Relaxed structures: Nb2V3Al

Films of Nb2V3Al with (10-10) faces were cut to different thicknesses. Each has the bulk's composition, and bare surfaces. Indices refer to the conventional cell of the ordered crystal (P63/mmc). The in-plane lattice was held at the bulk's, and all atoms relaxed.

Nb2V3Al (P63/mmc), relaxed in PBEsol:
{"group": "P6_3/mmc", "cell": {"a": 4.876, "c": 8.652}, "sites": [["Al", "2a", 0, 0, 0], ["Nb", "4f", "1/3", "2/3", 0.0617], ["V", "6h", 0.1714, 0.3428, 0.75]]}

Nb2V3Al (P63/mmc), relaxed in r2SCAN+rVV10:
{"group": "P6_3/mmc", "cell": {"a": 4.901, "c": 8.696}, "sites": [["Al", "2a", 0, 0, 0], ["Nb", "4f", "1/3", "2/3", 0.0616], ["V", "6h", 0.1713, 0.3425, 0.75]]}

The (10-10) surface of Nb2V3Al (P63/mmc), 4.2 Å film, relaxed in r2SCAN:
12
Lattice="4.9117 0 0 0 8.7179 0 0 0 15.8948" pbc="T T F"
V 2.456 2.179 6.584
Nb 0 0.501 6.771
Nb 0 3.858 6.771
V 1.15 6.538 7.525
V 3.762 6.538 7.525
Al 2.456 0 7.947
Al 2.456 4.359 7.947
V 1.15 2.179 8.37
V 3.762 2.179 8.37
Nb 0 4.86 9.123
Nb 0 8.217 9.123
V 2.456 6.538 9.311

The (10-10) surface of Nb2V3Al (P63/mmc), 4.2 Å film, relaxed in PBEsol:
12
Lattice="4.8756 0 0 0 8.6515 0 0 0 15.8948" pbc="T T F"
V 2.438 2.163 6.597
Nb 0 0.503 6.785
Nb 0 3.822 6.785
V 1.139 6.489 7.496
V 3.736 6.489 7.496
Al 2.438 0 7.947
Al 2.438 4.326 7.947
V 1.139 2.163 8.399
V 3.736 2.163 8.399
Nb 0 4.829 9.109
Nb 0 8.148 9.109
V 2.438 6.489 9.298

The (10-10) surface of Nb2V3Al (P63/mmc), 4.2 Å film, relaxed in r2SCAN+rVV10:
12
Lattice="4.901 0 0 0 8.6959 0 0 0 15.8948" pbc="T T F"
V 2.451 2.174 6.585
Nb 0 0.499 6.765
Nb 0 3.849 6.765
V 1.143 6.522 7.521
V 3.758 6.522 7.521
Al 2.451 0 7.947
Al 2.451 4.348 7.947
V 1.143 2.174 8.374
V 3.758 2.174 8.374
Nb 0 4.847 9.13
Nb 0 8.197 9.13
V 2.451 6.522 9.31

The (10-10) surface of Nb2V3Al (P63/mmc), 8.4 Å film, relaxed in r2SCAN:
24
Lattice="4.9117 0 0 0 8.7179 0 0 0 20.1172" pbc="T T F"
V 2.456 2.179 6.399
Nb 0 0.798 6.647
Nb 0 3.561 6.647
V 0.936 6.538 7.219
V 3.976 6.538 7.219
Al 2.456 0.014 7.866
Al 2.456 4.345 7.866
V 1.216 2.179 8.719
V 3.695 2.179 8.719
V 2.456 6.538 9.287
Nb 0 4.905 9.374
Nb 0 8.172 9.374
Nb 2.456 0.546 10.743
Nb 2.456 3.813 10.743
V 0 2.179 10.83
V 1.239 6.538 11.398
V 3.672 6.538 11.398
Al 0 4.373 12.251
Al 0 8.704 12.251
V 1.52 2.179 12.899
V 3.392 2.179 12.899
Nb 2.456 5.156 13.47
Nb 2.456 7.92 13.47
V 0 6.538 13.719

The (10-10) surface of Nb2V3Al (P63/mmc), 8.4 Å film, relaxed in PBEsol:
24
Lattice="4.8756 0 0 0 8.6515 0 0 0 20.1172" pbc="T T F"
V 2.438 2.163 6.459
Nb 0 0.79 6.674
Nb 0 3.535 6.674
V 0.938 6.489 7.235
V 3.937 6.489 7.235
Al 2.438 0.004 7.888
Al 2.438 4.322 7.888
V 1.212 2.163 8.74
V 3.664 2.163 8.74
V 2.438 6.489 9.306
Nb 0 4.867 9.377
Nb 0 8.11 9.377
Nb 2.438 0.541 10.74
Nb 2.438 3.784 10.74
V 0 2.163 10.812
V 1.226 6.489 11.377
V 3.649 6.489 11.377
Al 0 4.33 12.229
Al 0 8.647 12.229
V 1.499 2.163 12.882
V 3.376 2.163 12.882
Nb 2.438 5.116 13.443
Nb 2.438 7.861 13.443
V 0 6.489 13.658

The (10-10) surface of Nb2V3Al (P63/mmc), 8.4 Å film, relaxed in r2SCAN+rVV10:
24
Lattice="4.901 0 0 0 8.6959 0 0 0 20.1172" pbc="T T F"
V 2.451 2.174 6.393
Nb 0 0.787 6.654
Nb 0 3.561 6.654
V 0.939 6.522 7.218
V 3.962 6.522 7.218
Al 2.451 0.014 7.867
Al 2.451 4.334 7.867
V 1.213 2.174 8.721
V 3.688 2.174 8.721
V 2.451 6.522 9.287
Nb 0 4.892 9.375
Nb 0 8.151 9.375
Nb 2.451 0.544 10.742
Nb 2.451 3.804 10.742
V 0 2.174 10.83
V 1.237 6.522 11.397
V 3.664 6.522 11.397
Al 0 4.362 12.25
Al 0 8.682 12.25
V 1.512 2.174 12.899
V 3.389 2.174 12.899
Nb 2.451 5.135 13.463
Nb 2.451 7.909 13.463
V 0 6.522 13.724

The (10-10) surface of Nb2V3Al (P63/mmc), 12.7 Å film, relaxed in r2SCAN:
36
Lattice="4.9117 0 0 0 8.7179 0 0 0 24.3396" pbc="T T F"
V 2.456 2.179 6.403
Nb 0 0.798 6.618
Nb 0 3.561 6.618
V 0.92 6.538 7.173
V 3.991 6.538 7.173
Al 2.456 4.366 7.862
Al 2.456 8.711 7.862
V 1.223 2.179 8.681
V 3.688 2.179 8.681
Nb 0 4.911 9.332
V 2.456 6.538 9.319
Nb 0 8.166 9.332
Nb 2.456 0.527 10.717
Nb 2.456 3.832 10.717
V 0 2.179 10.75
V 1.275 6.538 11.43
V 3.636 6.538 11.43
Al 0 0 12.17
Al 0 4.359 12.17
V 1.275 2.179 12.91
V 3.636 2.179 12.91
Nb 2.456 4.886 13.623
V 0 6.538 13.589
Nb 2.456 8.191 13.623
Nb 0 0.552 15.007
V 2.456 2.179 15.02
Nb 0 3.807 15.007
V 1.223 6.538 15.658
V 3.688 6.538 15.658
Al 2.456 0.007 16.478
Al 2.456 4.352 16.478
V 0.92 2.179 17.166
V 3.991 2.179 17.166
Nb 0 5.157 17.722
Nb 0 7.92 17.722
V 2.456 6.538 17.937

The (10-10) surface of Nb2V3Al (P63/mmc), 12.7 Å film, relaxed in PBEsol:
36
Lattice="4.8756 0 0 0 8.6515 0 0 0 24.3396" pbc="T T F"
V 2.438 2.163 6.464
Nb 0 0.784 6.67
Nb 0 3.541 6.67
V 0.925 6.489 7.211
V 3.951 6.489 7.211
Al 2.438 4.338 7.897
Al 2.438 8.64 7.897
V 1.218 2.163 8.718
V 3.657 2.163 8.718
V 2.438 6.489 9.348
Nb 0 4.872 9.354
Nb 0 8.105 9.354
Nb 2.438 0.528 10.732
Nb 2.438 3.798 10.732
V 0 2.163 10.758
V 1.264 6.489 11.429
V 3.612 6.489 11.429
Al 0 0 12.17
Al 0 4.326 12.17
V 1.264 2.163 12.911
V 3.612 2.163 12.911
Nb 2.438 4.854 13.607
V 0 6.489 13.581
Nb 2.438 8.123 13.607
Nb 0 0.547 14.986
V 2.438 2.163 14.991
Nb 0 3.779 14.986
V 1.218 6.489 15.621
V 3.657 6.489 15.621
Al 2.438 0.012 16.442
Al 2.438 4.314 16.442
V 0.925 2.163 17.128
V 3.951 2.163 17.128
Nb 0 5.11 17.669
Nb 0 7.867 17.669
V 2.438 6.489 17.876

The (10-10) surface of Nb2V3Al (P63/mmc), 12.7 Å film, relaxed in r2SCAN+rVV10:
36
Lattice="4.901 0 0 0 8.6959 0 0 0 24.3396" pbc="T T F"
V 2.451 2.174 6.407
Nb 0 0.787 6.628
Nb 0 3.561 6.628
V 0.923 6.522 7.178
V 3.978 6.522 7.178
Al 2.451 4.355 7.869
Al 2.451 8.689 7.869
V 1.22 2.174 8.688
V 3.681 2.174 8.688
Nb 0 4.899 9.339
V 2.451 6.522 9.325
Nb 0 8.145 9.339
Nb 2.451 0.526 10.721
Nb 2.451 3.822 10.721
V 0 2.174 10.752
V 1.273 6.522 11.432
V 3.628 6.522 11.432
Al 0 0 12.17
Al 0 4.348 12.17
V 1.273 2.174 12.907
V 3.628 2.174 12.907
Nb 2.451 4.874 13.618
V 0 6.522 13.587
Nb 2.451 8.17 13.618
Nb 0 0.551 15.001
V 2.451 2.174 15.015
Nb 0 3.797 15.001
V 1.22 6.522 15.652
V 3.681 6.522 15.652
Al 2.451 0.007 16.47
Al 2.451 4.341 16.47
V 0.923 2.174 17.161
V 3.978 2.174 17.161
Nb 0 5.135 17.712
Nb 0 7.909 17.712
V 2.451 6.522 17.932
